Cr4Mo3 (C2/m)

Cr4Mo3 was built from Ti4Mo3 (C2/m; itself a constructed crystal) by replacing Ti by Cr.

We optimised the atoms and lattice with plane-wave r2SCAN in VASP, keeping the symmetry. We then ran r2SCAN-L (VASP) on the result. For comparison we relaxed it with PBEsol (VASP) and the machine-learned potential PET-OMat-S.

Computing times, on virtual CPUs of a shared Intel Xeon server
Method | k-points | One run
r2SCAN (VASP) | 10×10×8 | 5 min on 8 CPUs
PBEsol (VASP) | 10×10×8 | 2.6 min on 12 CPUs
r2SCAN-L (VASP) | 10×10×8 | 5.6 min on 2 CPUs
PET-OMat-S | n/a | under 1 s on 1 CPU
One run is the wall time to compute the 7-atom cell from scratch, at fixed geometry with those k-points, plus any analysis of its bands, orbitals and charges, which differs between methods.

The properties listed below are for a state with no moment on Cr. r2SCAN-L is an orbital-free form of r2SCAN, which takes the density's Laplacian in place of the kinetic energy density. The density of states is a broadened average over interpolated bands, and can be 20% or more from the value at the Fermi level itself. A review of the runs doubts the formation energy from r2SCAN (VASP), as the reference from which the result counts may be unsound.

The crystal is monoclinic (C2/m). Its primitive cell in POSCAR format:
Cr4Mo3
1.0
2.1057 0.4916 4.4441
-2.1057 0.4916 4.4441
0 -4.9633 0.0266
Cr Mo
4 3
Direct
0.2879 0.2879 0.1371
0.7121 0.7121 0.8629
0.4294 0.4294 0.7186
0.5706 0.5706 0.2814
0 0 0
0.1463 0.1463 0.5726
0.8537 0.8537 0.4274

At 0 K, PET-OMat-S finds no imaginary vibration in a supercell of 56 atoms. In r2SCAN it is unstable against its elements.

Formation energy (eV/atom): r2SCAN gives 0.263, PBEsol gives 0.095, PET-OMat-S gives 0.088
Volume per atom (Å³): r2SCAN gives 13.28, PBEsol gives 13.05, PET-OMat-S gives 13.49
Bulk modulus (GPa): PET-OMat-S gives 228
Density of states at E_F (states/eV per atom): r2SCAN gives 0.69, PBEsol gives 0.77, r2SCAN-L gives 0.76

It has no band gap in r2SCAN, and the states at the Fermi level are mainly Cr d and Mo d.